Relaxed surfaces of LiCuTa2O6 (R3)

Miller indices refer to the conventional cell with roughly a = 5.2 Å, c = 13.9 Å. A slab's termination, or an adsorbate's site, needn't be the most stable one. Unless it was free, the lattice is the bulk crystal's, which may come from another functional.

A (02-21) slab (5 Cu, 5 Li, 30 O and 10 Ta atoms), relaxed in r2SCAN with the first 20 atoms held:
50
Lattice="5.1737 0 0 -2.5868 9.4145 0 0 0 25.5247" pbc="T T F"
O -0.958 5.544 10.847
O 1.039 3.145 10.871
Ta 2.587 4.521 10.873
O 0.586 7.761 11.439
Cu 2.587 7.864 11.41
O 1.61 0.661 11.944
O 3.548 2.984 11.874
Ta 0 1.915 11.967
O 1.935 5.276 12.518
Li 0 5.893 12.606
O 4.216 0.482 13.059
O -1.548 7.497 13.083
Ta 0 8.873 13.085
Cu 2.587 2.801 13.622
O 0.586 2.699 13.651
O 0.961 7.336 14.086
O -0.977 5.013 14.156
Ta 2.587 6.267 14.179
O 1.935 0.213 14.73
Li 0 0.831 14.818
O 1.708 3.48 6.669
O 4.155 1.242 7.426
Cu 0.46 4.654 7.356
Ta 2.646 2.384 7.792
O -0.608 5.938 8.137
Li 2.719 6.482 8.279
O 1.486 1.123 8.519
O 1.18 8.086 8.52
Ta 4.968 0.1 8.824
O 3.134 3.379 9.235
O -1.565 8.093 9.511
O 1.67 5.734 9.708
Ta 0.011 6.868 9.684
O 4.333 0.942 10.303
Li 2.517 1.689 10.645
O 1.68 4.816 15.24
Ta -0.017 3.842 15.309
O 3.631 2.487 15.356
O 3.241 6.912 15.905
O 1.584 9.354 16.29
O 1.028 2.346 16.368
Ta 2.595 1.236 16.587
Li 2.814 4.983 16.86
O -0.51 4.665 16.964
Ta 2.692 8.169 17.16
O -0.984 9.181 17.602
Cu -0.199 2.348 17.817
Cu 0.528 5.956 17.765
O 3.214 1.96 18.142
O 1.802 7.118 18.378

A (02-21) slab (5 Cu, 5 Li, 30 O and 10 Ta atoms), relaxed in r2SCAN with the first 20 atoms held:
50
Lattice="5.1737 0 0 -2.5868 9.4145 0 0 0 25.5064" pbc="T T F"
O 3.548 2.984 10.689
O 1.61 0.661 10.759
Ta 0 1.915 10.782
O 1.935 5.276 11.333
Li 0 5.893 11.421
O 4.216 0.482 11.874
O -1.548 7.497 11.898
Ta 0 8.873 11.899
Cu 2.587 2.801 12.437
O 0.586 2.699 12.466
O 0.961 7.336 12.9
O -0.977 5.013 12.971
Ta 2.587 6.267 12.993
O 1.935 0.213 13.545
Li 0 0.831 13.633
O 3.626 2.434 14.109
Ta 0 3.81 14.111
O 1.629 4.833 14.086
Cu 0 7.153 14.648
O 3.173 7.05 14.678
O 0.03 1.065 6.33
Cu 4.239 2.482 7.035
O 0.842 8.124 7.253
Ta 2.24 9.288 7.654
O 3.23 3.55 8.074
O -1.556 8.128 8.241
O 1.355 5.62 8.474
Ta 0.061 6.952 8.688
O 4.372 0.847 9.181
Li 2.606 1.698 9.409
Ta 2.503 4.404 9.543
O -1.157 5.759 9.538
O 1.052 3.046 9.647
Cu 2.756 7.732 10.131
O 0.718 7.764 10.201
O 0.98 2.38 15.088
O 1.541 9.357 15.203
Ta 2.57 1.292 15.328
Li 2.546 5.443 15.641
O -0.812 4.628 15.711
O 1.161 6.649 16.376
O -1.009 9.3 16.403
Ta 2.514 8.318 16.487
O 3.158 1.988 16.944
Ta -0.224 5.657 17.192
O -1.646 6.748 17.514
Cu 4.268 3.085 17.867
Li 2.72 0.391 17.965
O 1.744 8.917 17.971
O 0.146 4.457 18.524

A (10-10) slab (7 Cu, 7 Li, 42 O and 14 Ta atoms), relaxed in r2SCAN with the first 30 atoms held:
70
Lattice="5.1737 0 0 0 13.943 0 0 0 24.3388" pbc="T T F"
O 0.961 12.756 10.437
O 4.216 5.825 10.511
O 4.522 1.177 10.71
Li 2.587 1.801 10.698
Ta 2.587 4.819 10.698
O 0.586 8.108 10.743
Cu 2.587 8.205 10.698
Ta 2.587 11.715 10.698
O 1.039 3.46 10.915
O 4.197 10.473 10.875
O 3.548 3.46 11.931
O 1.629 10.473 12.004
Ta 0 2.42 12.192
O 1.935 5.825 12.203
Li 0 6.449 12.192
Ta 0 9.467 12.192
O 3.173 12.756 12.237
Cu 0 12.852 12.192
O 1.61 1.177 12.368
O 3.626 8.108 12.408
O 0.961 8.108 13.424
O 4.216 1.177 13.498
Ta 2.587 0.171 13.685
O 0.586 3.46 13.73
Cu 2.587 3.557 13.685
Ta 2.587 7.067 13.685
O 4.522 10.473 13.697
Li 2.587 11.097 13.685
O 4.197 5.825 13.862
O 1.039 12.756 13.902
O 2.763 10.227 6.546
O 1.855 3.343 6.664
Cu 1.744 11.725 6.955
Cu 0.464 4.446 7.109
O 4.15 1.201 7.748
Li 2.81 5.217 7.777
O 4.564 5.769 7.766
O 0.952 8.06 7.757
O 0.68 12.936 7.77
Ta 2.651 2.301 7.973
Ta 2.335 9.246 8.023
O 3.685 8.224 8.882
O 1.536 1.302 9.036
Ta 5.096 0.043 9.084
Ta 0.02 6.912 9.147
O 3.187 3.605 9.154
O 1.697 5.869 9.334
O 1.768 10.466 9.313
Li 0.014 11.273 9.391
O 3.643 12.688 9.394
Li 5.139 1.972 14.938
O 3.565 12.886 14.932
O 1.707 5.822 15.043
O 1.8 1.279 15.134
Ta 0.022 4.947 15.243
O 3.254 8.049 15.236
O 1.557 10.495 15.307
Ta 5.145 11.861 15.32
O 3.782 3.405 15.543
Ta 2.703 9.484 16.3
Ta 2.387 2.489 16.458
O 0.974 3.64 16.603
Li 2.812 6.589 16.601
O 4.191 10.541 16.598
O 4.565 5.98 16.668
O 0.673 12.801 16.705
Cu 0.484 7.349 17.258
Cu 1.72 0.072 17.53
O 1.892 8.463 17.628
O 2.742 1.551 17.979

A (01-15) slab (5 Cu, 5 Li, 30 O and 10 Ta atoms), relaxed in r2SCAN with the first 18 atoms held:
50
Lattice="5.1737 0 0 2.5868 8.7957 0 0 0 26.4895" pbc="T T F"
Li 2.587 2.059 11.235
Ta 5.174 7.458 11.43
O 1.61 0.312 11.588
O 3.173 4.166 11.879
Cu 5.174 4.255 11.937
O 6.803 8.149 12.185
Ta 5.174 1.118 12.55
O 1.039 2.752 12.758
O 4.522 6.712 13.079
O 3.548 1.89 13.295
Li 2.587 7.051 13.603
Ta 2.587 3.654 13.797
O 1.61 5.304 13.956
O 0.586 0.362 14.246
Cu 2.587 0.451 14.304
O 4.216 4.345 14.553
Ta 5.174 6.11 14.917
O 6.213 7.744 15.126
O 5.347 7.864 6.719
Li 5.987 6.219 7.186
O 3.797 1.761 7.838
Ta 2.697 0.239 8.069
O 2.099 5.852 8.406
O 0.902 0.714 8.485
Cu 2.706 7.735 8.801
Ta 5.081 2.484 9.185
O 4.189 4.096 9.212
O 1.613 3.185 9.647
O 5.846 8.121 9.589
Ta 2.563 5.072 10.034
O 3.666 6.593 10.473
O 4.448 1.726 10.744
O 6.19 5.715 11.028
Li 5.208 2.7 15.119
O 1.955 2.914 15.526
O 3.619 6.916 15.695
Ta 2.55 8.537 16.196
O 4.184 1.509 16.342
O 5.816 5.365 16.641
O 1.499 0.663 16.989
Ta 2.62 2.136 17.346
Cu 2.607 5.851 17.527
O 3.387 4.122 17.718
O 7.214 7.683 17.758
Ta 5.156 4.648 18.229
O 1.12 3.089 18.518
O 3.248 1.227 18.906
Cu 4.897 1.978 18.974
Li 5.779 7.92 18.969
O 5.214 5.984 19.4

A (01-12) slab (3 Cu, 3 Li, 18 O and 6 Ta atoms), relaxed in r2SCAN with the first 10 atoms held:
30
Lattice="5.1737 0 0 0 5.5248 0 0 0 25.1399" pbc="T T F"
O 4.197 2.382 11.219
O 3.626 5.089 11.23
Ta 2.587 3.523 11.742
Ta 0 0.824 11.783
O 0.961 4.54 12.085
O 1.629 1.772 12.169
O 4.522 0.857 13.593
O 3.173 3.566 13.599
Cu 0 3.672 13.614
Li 2.587 1.388 13.921
O 1.071 1.849 7.308
O 1.306 4.592 7.287
Ta 0.058 0.38 8.014
Ta 2.376 3.16 8.018
O 3.924 4.346 8.032
O 3.625 1.563 8.103
Cu 2.851 0.569 9.674
O 0.683 0.394 9.751
O 1.845 3.261 9.77
Li 0.001 3.823 10.362
O 1.043 2.672 14.965
O 1.607 5.501 14.97
Ta 0.042 1.109 15.66
Ta 2.554 3.974 15.661
O 3.602 2.167 15.923
O 4.22 4.904 15.963
Cu 2.264 1.678 17.23
O 1.899 3.903 17.354
O 0.542 1.001 17.455
Li 0.212 4.65 17.632

A (10-11) slab (6 Cu, 6 Li, 36 O and 12 Ta atoms), relaxed in r2SCAN with the first 24 atoms held:
60
Lattice="5.1737 0 0 0 9.7634 0 0 0 27.8985" pbc="T T F"
Li 2.587 2.172 11.716
Li 0 7.054 11.716
O 4.522 1.581 11.917
O 1.935 6.463 11.917
O 3.548 4.128 12.381
O 0.961 9.01 12.381
Ta 0 3.217 12.948
Ta 2.587 8.099 12.948
O 1.61 2.089 13.497
O 4.197 6.971 13.497
Cu 2.587 4.757 14.022
Cu 0 9.639 14.022
O 0.586 4.679 14.095
O 3.173 9.561 14.095
O 4.216 2.434 14.572
O 1.629 7.316 14.572
Ta 2.587 1.534 15.058
Ta 0 6.416 15.058
O 1.039 0.306 15.68
O 3.626 5.188 15.68
Li 0 3.543 15.981
Li 2.587 8.424 15.981
O 1.935 2.952 16.183
O 4.522 7.834 16.183
O 4.433 7.055 7.406
Li 0.373 0.682 7.523
Cu 3.269 8.453 7.495
O 2.245 0.183 7.646
O 1.119 2.521 7.982
Ta 2.499 1.629 8.865
Cu 4.858 3.208 8.878
Ta 0.119 6.682 8.98
O 4.362 0.758 9.2
O 1.624 5.545 9.161
O 3.233 3.341 9.746
O 0.61 8.237 9.801
O 4.168 5.985 10.294
O 1.676 1.036 10.415
Ta 2.499 4.958 10.839
Ta 5.069 0.1 10.871
O 1.053 3.807 11.378
O 3.643 8.696 11.414
O 3.592 0.615 16.578
O 1.015 5.526 16.604
Ta 5.092 9.427 17.194
Ta 2.557 4.663 17.268
O 1.655 8.356 17.649
O 4.174 3.432 17.672
O 0.639 1.09 18.398
O 3.33 6.059 18.358
O 4.374 8.654 18.841
O 1.647 3.876 18.875
Ta 0.133 2.776 18.972
Cu 4.942 6.251 19.243
Ta 2.5 7.845 19.21
O 1.295 6.773 20.078
Li 0.355 9.626 20.128
O 2.208 9.351 20.332
Cu 3.218 1.092 20.484
O 4.46 2.43 20.562
